Relaxed structures from a DFT study of Fe on Ga's site at the Ga core of the 90° Shockley partial in GaAs (F-43m)

They can include metastable forms and reference structures, such as a clean host or a free molecule. Learned potentials proposed many of the starting structures, and made any amorphous part.

The defect in the dipole's cell (As288FeGa287, net moment 3 μB), relaxed in r2SCAN:
576
Lattice="19.6274 -19.6999 0.0151 21.968 19.6999 -0.0305 0 0 16.0337" pbc="T T T"
As 20.442 -16.825 0.014
Ga 22.735 -15.996 0.017
As 15.683 -13.533 0.013
As 22.629 -13.539 0.011
Ga 18.005 -12.711 0.014
Ga 24.91 -12.677 0.005
As 10.981 -10.253 0.024
As 17.971 -10.251 0.009
As 24.88 -10.233 0.001
Ga 20.291 -9.435 0.007
As 20.325 -6.976 0.005
As 27.201 -6.985 -0.001
Ga 22.641 -6.152 0.002
Ga 29.505 -6.198 0.018
Ga 8.618 -6.098 0.02
Ga 15.702 -6.14 0.001
As 22.761 -3.691 -0.001
As 29.562 -3.74 0.012
As 8.548 -3.632 0.021
Ga 3.828 -2.863 0.02
Ga 18.179 -2.871 -0.002
As 18.501 -0.425 -0.001
Ga 1.127 0.418 0.026
As 35.448 2.826 0.005
As 7.647 2.899 -0.006
As 21.126 2.87 -0.007
As 14.26 2.962 -0.008
Ga 16.572 3.707 -0.007
Ga 23.46 3.71 -0.008
Ga 37.761 3.709 -0.009
As 30.599 6.106 0.032
As 16.679 6.155 0.002
As 23.576 6.165 -0.003
Ga 18.978 6.972 -0.004
Ga 25.908 6.981 0.002
Ga 32.938 6.958 0.001
As 12.135 9.415 -0.012
As 19.014 9.424 0.002
As 25.951 9.444 0
Ga 14.43 10.207 0.026
Ga 21.313 10.258 -0.006
Ga 28.278 10.271 0.012
As 21.283 12.716 -0.008
As 28.264 12.74 -0.003
Ga 16.69 13.464 -0.009
Ga 23.588 13.544 -0.01
As 23.486 16 -0.018
Ga 18.854 16.799 -0.018
As 3.475 -0.413 0.086
Ga 8.1 0.451 0.083
Ga 30.583 3.621 0.086
As 14.406 12.646 0.068
Ga 31.873 -3.014 0.216
Ga 13.709 0.562 0.161
As 32.431 -0.625 0.725
Fe 11.457 0.559 1.431
As 34.725 -0.615 1.743
As 12.23 -3.583 1.877
As 28.787 -0.473 1.947
Ga 24.314 0.428 1.93
As 10.946 2.901 1.946
Ga 8.708 7.017 1.95
As 16.988 -16.817 2.013
Ga 19.294 -15.986 2.018
As 19.174 -13.534 2.014
As 26.051 -13.501 1.993
Ga 14.474 -12.747 2.018
Ga 21.481 -12.715 2.013
As 14.468 -10.266 2.012
As 21.442 -10.26 2.008
As 28.306 -10.251 1.99
Ga 30.616 -9.505 2.002
Ga 9.816 -9.391 2.032
Ga 16.803 -9.435 2.015
Ga 23.743 -9.432 2.008
As 30.606 -7.077 2.008
As 16.84 -6.966 2.018
As 23.769 -6.979 2.004
As 9.83 -6.901 2.022
Ga 19.177 -6.153 2.01
Ga 26.073 -6.171 2.001
Ga 12.178 -6.06 1.954
As 5.049 -3.659 2.03
As 19.3 -3.693 2.012
As 26.165 -3.714 1.996
Ga 35.108 -3.035 2.009
Ga 21.636 -2.859 1.998
Ga 28.469 -2.93 2.012
Ga 14.649 -2.814 1.973
As 15.058 -0.38 2.019
As 21.956 -0.41 1.978
Ga 17.394 0.414 1.995
Ga 39.283 0.431 1.973
As 4.251 2.872 2.005
As 17.68 2.864 1.995
As 24.626 2.874 1.984
Ga 34.156 3.574 2.01
Ga 19.992 3.694 1.994
Ga 27.001 3.672 1.996
Ga 6.503 3.758 1.976
Ga 13.165 3.807 1.998
As 20.114 6.149 2
As 27.083 6.14 2
As 34.101 6.073 1.997
As 13.263 6.23 2.004
Ga 29.432 6.945 2.042
Ga 15.564 6.979 2.01
Ga 22.424 6.986 2
As 15.579 9.416 2.025
As 22.47 9.445 2.001
As 29.461 9.432 2.016
Ga 17.868 10.238 2.007
Ga 24.786 10.275 2.001
As 17.834 12.687 2.007
As 24.77 12.737 1.997
Ga 20.119 13.523 1.996
Ga 27.091 13.578 2.004
As 20.012 15.977 1.985
Ga 22.293 16.816 1.982
As 21.971 19.273 1.986
Ga 32.892 -6.301 2.115
Ga 7.377 -2.779 2.067
Ga 4.702 0.428 2.059
As 31.706 2.773 2.138
As 32.856 -3.87 2.24
As 7.109 -0.319 2.19
Ga 31.032 0.399 2.453
As 11.721 -0.37 3.689
Ga 11.187 -2.752 3.946
As 38.083 -0.43 3.915
Ga 27.64 0.407 3.901
Ga 35.698 0.415 3.881
Ga 9.857 3.83 3.93
As 20.447 -16.825 4.02
Ga 22.739 -15.997 4.025
As 15.679 -13.546 4.017
As 22.623 -13.545 4.017
Ga 18.003 -12.72 4.016
Ga 24.913 -12.719 4.011
As 10.982 -10.264 4.029
As 17.974 -10.261 4.013
As 24.866 -10.273 4.009
Ga 27.161 -9.474 3.999
Ga 13.307 -9.394 4.009
Ga 20.292 -9.441 4.011
As 20.328 -6.984 4.008
As 27.158 -7.04 4.005
As 13.326 -6.907 3.989
Ga 29.467 -6.331 4.011
Ga 22.64 -6.152 4.005
Ga 15.679 -6.108 4.017
Ga 8.675 -6.005 4.034
As 29.46 -3.916 4
As 36.241 -3.767 4.032
As 22.757 -3.697 3.999
As 15.767 -3.639 4.019
As 8.703 -3.501 4.044
Ga 3.798 -2.873 4.02
Ga 18.147 -2.85 4.009
Ga 25.071 -2.873 3.996
As 3.474 -0.417 4.009
As 18.462 -0.403 4.037
As 25.339 -0.42 3.969
Ga 1.149 0.421 3.992
Ga 20.827 0.421 4
As 28.143 2.83 4.023
As 14.273 2.873 3.971
As 21.133 2.87 3.994
As 35.418 2.857 3.997
As 7.579 3.005 4.005
Ga 16.566 3.684 4.003
Ga 23.469 3.702 3.99
Ga 37.758 3.697 3.98
As 16.674 6.138 4.012
As 23.586 6.163 3.998
As 9.839 6.254 3.957
Ga 32.94 6.943 4.01
Ga 12.133 7.022 4.003
Ga 18.973 6.961 4.005
Ga 25.918 6.987 4.001
As 12.129 9.449 4.01
As 19.01 9.414 4.006
As 25.967 9.457 4.001
Ga 14.438 10.195 4.037
Ga 21.307 10.251 4.005
Ga 28.299 10.3 4.012
As 21.276 12.708 4
As 28.308 12.783 4.003
Ga 16.69 13.482 4.019
Ga 23.578 13.535 3.997
As 23.467 15.989 3.988
Ga 18.856 16.818 3.981
Ga 13.999 0.409 4.068
Ga 30.566 3.612 4.133
As 30.594 6.098 4.074
As 14.424 12.625 4.078
Ga 31.669 -3.041 4.243
Ga 8.09 0.616 4.311
As 31.152 -0.637 4.771
Ga 10.312 0.597 5.382
As 28.847 -0.619 5.761
As 34.782 -0.479 5.93
Ga 39.261 0.418 5.929
As 10.931 2.934 5.913
As 16.964 -16.827 6.018
Ga 19.277 -15.999 6.022
As 19.164 -13.543 6.023
As 26.042 -13.5 6.032
Ga 14.512 -12.707 6.021
Ga 21.472 -12.724 6.021
As 21.433 -10.268 6.018
As 14.488 -10.241 6.008
As 28.305 -10.249 6.007
Ga 30.609 -9.48 6.031
Ga 9.817 -9.398 6.033
Ga 16.818 -9.425 6.014
Ga 23.733 -9.441 6.011
As 16.855 -6.965 6.005
As 23.755 -6.991 6.012
As 30.604 -7.05 6.039
As 9.829 -6.909 6.034
Ga 19.187 -6.151 6.009
Ga 26.059 -6.199 6.01
Ga 12.178 -6.066 6.017
As 26.125 -3.752 6.009
As 5.002 -3.701 6.02
As 19.311 -3.695 5.999
As 12.232 -3.584 6.02
Ga 28.424 -3.024 5.985
Ga 21.645 -2.861 6.003
Ga 35.083 -2.944 6.019
Ga 7.307 -2.814 6.021
As 21.961 -0.413 5.997
Ga 24.285 0.44 5.987
As 4.234 2.876 6.021
As 17.688 2.863 6.008
As 24.607 2.884 6.003
Ga 13.22 3.721 5.98
Ga 20.003 3.687 6.001
Ga 26.966 3.699 5.999
Ga 34.236 3.689 6.04
Ga 6.496 3.759 6.026
As 20.117 6.146 6.007
As 13.252 6.17 5.992
As 27.071 6.159 6.013
As 34.155 6.151 6.013
Ga 8.703 7.014 5.974
Ga 15.549 6.96 6.017
Ga 22.428 6.976 6.003
Ga 29.416 6.971 6.05
As 15.574 9.403 6.038
As 22.467 9.434 6.007
As 29.455 9.447 6.024
Ga 17.868 10.221 6.011
Ga 24.782 10.257 6.006
As 17.842 12.668 6.01
As 24.752 12.715 6.001
Ga 20.12 13.53 6.002
Ga 27.068 13.545 6
As 20.012 15.988 5.99
Ga 22.296 16.826 5.991
As 21.989 19.286 5.963
Ga 32.9 -6.289 6.092
Ga 14.637 -2.785 6.054
As 6.752 -0.404 6.1
Ga 4.475 0.413 6.063
Ga 17.314 0.418 6.063
As 32.869 -3.855 6.172
As 14.93 -0.334 6.189
As 31.907 2.825 6.153
Ga 32.553 0.443 6.46
As 10.184 -0.397 7.664
Ga 10.818 -2.784 7.92
As 25.491 -0.416 7.931
Ga 27.887 0.421 7.895
Ga 35.939 0.39 7.885
Ga 9.87 3.776 7.933
As 20.431 -16.827 8.031
Ga 22.721 -15.996 8.031
As 15.684 -13.536 8.029
As 22.623 -13.539 8.028
Ga 18.006 -12.713 8.03
Ga 24.903 -12.675 8.02
As 10.982 -10.256 8.041
As 17.972 -10.252 8.024
As 24.877 -10.231 8.018
Ga 13.318 -9.426 8.018
Ga 20.292 -9.435 8.023
Ga 27.179 -9.428 8.008
As 13.361 -6.956 7.994
As 20.325 -6.975 8.019
As 27.2 -6.981 8.017
Ga 29.505 -6.196 8.035
Ga 8.597 -6.12 8.037
Ga 15.707 -6.144 8.015
Ga 22.641 -6.149 8.017
As 36.233 -3.793 8.006
As 8.505 -3.665 8.038
As 15.834 -3.688 8.005
As 22.76 -3.688 8.012
As 29.562 -3.738 8.029
Ga 3.813 -2.868 8.036
Ga 18.19 -2.87 8.012
Ga 25.079 -2.859 8.007
As 18.532 -0.425 8.005
As 38.239 -0.435 7.971
Ga 1.109 0.414 8.043
Ga 20.848 0.422 7.994
As 35.448 2.825 8.022
As 7.627 2.88 8.005
As 21.134 2.871 8.009
As 28.177 2.859 7.982
As 14.358 3.005 8.008
Ga 23.464 3.709 8.008
Ga 37.763 3.707 8.008
Ga 16.638 3.754 8.013
As 30.598 6.105 8.048
As 9.837 6.21 7.968
As 16.708 6.188 8.021
As 23.577 6.163 8.013
Ga 12.134 6.984 7.994
Ga 19 6.993 8.013
Ga 25.907 6.977 8.019
Ga 32.938 6.956 8.018
As 12.132 9.415 8.005
As 19.023 9.439 8.019
As 25.945 9.437 8.016
Ga 14.429 10.207 8.042
Ga 21.319 10.265 8.011
Ga 28.271 10.26 8.029
As 21.282 12.72 8.009
As 28.247 12.723 8.014
Ga 16.69 13.465 8.008
Ga 23.585 13.543 8.007
As 23.476 15.998 7.999
Ga 18.856 16.8 7.999
As 3.447 -0.418 8.1
Ga 7.899 0.399 8.085
Ga 30.582 3.62 8.102
As 14.406 12.646 8.085
Ga 31.874 -3.014 8.232
Ga 13.887 0.622 8.264
As 32.432 -0.625 8.742
Ga 11.649 0.613 9.301
As 34.727 -0.615 9.761
As 12.247 -3.58 9.868
Ga 24.318 0.429 9.947
As 10.966 2.93 9.916
As 16.987 -16.818 10.034
Ga 19.293 -15.987 10.039
As 19.174 -13.535 10.033
As 26.043 -13.502 10.007
Ga 14.475 -12.751 10.035
Ga 21.479 -12.715 10.031
As 14.471 -10.271 10.027
As 21.441 -10.26 10.026
As 28.303 -10.25 10.006
Ga 30.613 -9.504 10.017
Ga 9.818 -9.392 10.049
Ga 16.805 -9.439 10.031
Ga 23.741 -9.43 10.025
As 30.605 -7.076 10.024
As 16.846 -6.971 10.032
As 23.768 -6.977 10.021
As 9.832 -6.902 10.035
Ga 19.18 -6.154 10.026
Ga 26.072 -6.168 10.018
Ga 12.184 -6.061 9.96
As 5.028 -3.672 10.048
As 19.308 -3.694 10.027
As 26.162 -3.711 10.013
Ga 35.109 -3.035 10.026
Ga 21.642 -2.857 10.015
Ga 28.467 -2.929 10.029
Ga 14.687 -2.813 9.987
As 28.783 -0.471 9.963
As 21.964 -0.408 9.997
Ga 17.499 0.411 10.033
Ga 39.287 0.43 9.998
As 4.235 2.871 10.019
As 17.711 2.869 10.017
As 24.627 2.876 10.003
Ga 34.156 3.572 10.027
Ga 20.012 3.699 10.018
Ga 27.001 3.672 10.014
Ga 6.486 3.757 9.977
Ga 13.207 3.821 9.984
As 27.084 6.141 10.018
As 34.101 6.072 10.014
As 13.267 6.24 10.017
As 20.124 6.154 10.018
Ga 8.698 7.019 9.963
Ga 15.571 6.985 10.025
Ga 22.431 6.988 10.019
As 15.58 9.421 10.042
As 22.471 9.446 10.018
As 29.462 9.431 10.033
Ga 17.87 10.241 10.025
Ga 24.785 10.272 10.019
As 17.834 12.689 10.025
As 24.763 12.732 10.015
Ga 20.12 13.525 10.015
Ga 27.081 13.568 10.021
As 20.012 15.979 10.004
Ga 22.293 16.818 10.003
As 21.978 19.275 10.018
Ga 32.891 -6.301 10.132
Ga 7.349 -2.798 10.084
As 15.213 -0.401 10.051
Ga 4.644 0.422 10.088
Ga 29.433 6.944 10.059
As 7.019 -0.346 10.221
As 31.705 2.773 10.155
As 32.856 -3.87 10.257
Ga 31.03 0.399 10.468
As 11.781 -0.379 11.601
Ga 11.2 -2.762 11.926
As 38.082 -0.43 11.936
Ga 27.639 0.408 11.92
Ga 35.698 0.415 11.899
Ga 9.846 3.816 11.936
As 20.449 -16.825 12.042
Ga 22.741 -15.997 12.047
As 15.679 -13.546 12.035
As 22.623 -13.546 12.037
Ga 18.003 -12.72 12.035
Ga 24.912 -12.719 12.029
As 10.983 -10.265 12.045
As 17.973 -10.261 12.032
As 24.866 -10.272 12.026
Ga 27.16 -9.474 12.017
Ga 13.309 -9.398 12.021
Ga 20.292 -9.441 12.03
As 20.328 -6.983 12.027
As 27.157 -7.04 12.022
As 13.332 -6.913 11.995
Ga 29.467 -6.331 12.028
Ga 22.64 -6.152 12.024
Ga 15.686 -6.118 12.032
Ga 8.68 -6.003 12.045
As 29.459 -3.915 12.017
As 15.787 -3.653 12.033
As 22.757 -3.695 12.019
As 8.709 -3.495 12.048
Ga 3.801 -2.873 12.045
Ga 18.163 -2.853 12.027
Ga 25.07 -2.872 12.015
As 25.338 -0.418 11.99
Ga 1.156 0.421 12.032
Ga 14.063 0.395 12.034
Ga 20.861 0.421 12.036
As 28.143 2.831 12.042
As 14.276 2.87 11.971
As 21.141 2.872 12.021
As 35.418 2.857 12.015
As 7.567 3.003 12.005
Ga 16.569 3.683 12.012
Ga 23.475 3.704 12.013
Ga 37.759 3.697 11.999
As 16.676 6.138 12.026
As 9.841 6.245 11.957
As 23.589 6.166 12.018
Ga 32.94 6.943 12.027
Ga 12.132 7.023 12.016
Ga 18.975 6.961 12.02
Ga 25.921 6.989 12.02
As 12.127 9.45 12.025
As 19.01 9.414 12.024
As 25.969 9.459 12.019
Ga 21.308 10.252 12.022
Ga 28.301 10.302 12.029
As 21.277 12.708 12.019
As 28.311 12.786 12.019
Ga 16.69 13.481 12.037
Ga 23.579 13.536 12.017
As 23.469 15.991 12.009
Ga 18.856 16.817 12.001
As 36.24 -3.767 12.05
As 3.486 -0.415 12.07
As 18.513 -0.409 12.082
As 30.594 6.098 12.092
Ga 14.438 10.195 12.054
As 14.423 12.624 12.096
Ga 30.566 3.612 12.15
Ga 31.669 -3.041 12.26
Ga 8.072 0.613 12.279
As 31.151 -0.637 12.787
Ga 10.331 0.624 13.236
As 28.847 -0.62 13.778
As 34.779 -0.48 13.946
As 10.913 2.937 13.919
As 16.966 -16.826 14.037
Ga 19.28 -15.998 14.043
As 19.165 -13.542 14.042
As 26.049 -13.498 14.047
Ga 14.511 -12.704 14.039
Ga 21.473 -12.724 14.041
As 21.433 -10.268 14.037
As 28.309 -10.255 14.021
As 14.487 -10.238 14.026
Ga 30.61 -9.481 14.048
Ga 9.819 -9.394 14.049
Ga 16.818 -9.425 14.034
Ga 23.734 -9.442 14.029
As 16.854 -6.965 14.027
As 23.755 -6.992 14.03
As 9.834 -6.904 14.046
Ga 19.187 -6.153 14.029
Ga 26.059 -6.2 14.028
Ga 12.185 -6.072 14.018
As 26.125 -3.753 14.027
As 5.024 -3.688 14.038
As 19.312 -3.697 14.024
As 12.249 -3.592 14.007
Ga 28.424 -3.024 14.002
Ga 21.647 -2.863 14.025
Ga 35.081 -2.944 14.036
Ga 7.338 -2.803 14.041
As 21.971 -0.415 14.035
Ga 24.292 0.44 14.015
Ga 39.26 0.419 13.95
As 4.251 2.877 14.041
As 17.671 2.861 14.027
As 24.611 2.885 14.025
Ga 13.199 3.72 13.97
Ga 19.993 3.686 14.022
Ga 26.968 3.701 14.019
Ga 6.511 3.762 14.041
As 20.113 6.145 14.025
As 13.248 6.168 14.003
As 27.073 6.161 14.031
As 34.155 6.152 14.03
Ga 8.713 7.006 13.986
Ga 15.546 6.956 14.03
Ga 22.426 6.977 14.022
As 22.468 9.436 14.024
As 29.457 9.451 14.041
Ga 17.866 10.219 14.028
Ga 24.785 10.262 14.023
As 17.842 12.666 14.028
As 24.761 12.722 14.019
Ga 20.12 13.528 14.021
Ga 27.079 13.556 14.018
As 20.013 15.987 14.009
Ga 22.297 16.825 14.012
As 21.987 19.285 13.991
As 30.604 -7.05 14.055
Ga 32.9 -6.289 14.109
Ga 14.647 -2.803 14.055
Ga 4.545 0.419 14.107
Ga 17.313 0.417 14.078
Ga 34.236 3.69 14.057
Ga 29.417 6.974 14.067
As 15.572 9.399 14.055
As 32.868 -3.855 14.189
As 6.855 -0.382 14.165
As 14.913 -0.352 14.181
As 31.907 2.825 14.17
Ga 32.551 0.443 14.476
As 10.475 -0.355 15.544
Ga 10.883 -2.773 15.926
Ga 27.892 0.42 15.914
Ga 35.934 0.391 15.901
Ga 13.316 -9.419 16.035
Ga 27.183 -9.433 16.024
As 13.355 -6.947 16.013
As 36.231 -3.794 16.023
As 15.821 -3.683 16.03
Ga 25.08 -2.861 16.026
As 25.497 -0.418 15.954
As 38.231 -0.437 15.986
Ga 20.829 0.421 16.018
As 28.18 2.859 15.999
Ga 9.893 3.779 15.984
As 9.847 6.214 15.984
Ga 12.141 6.985 16.013
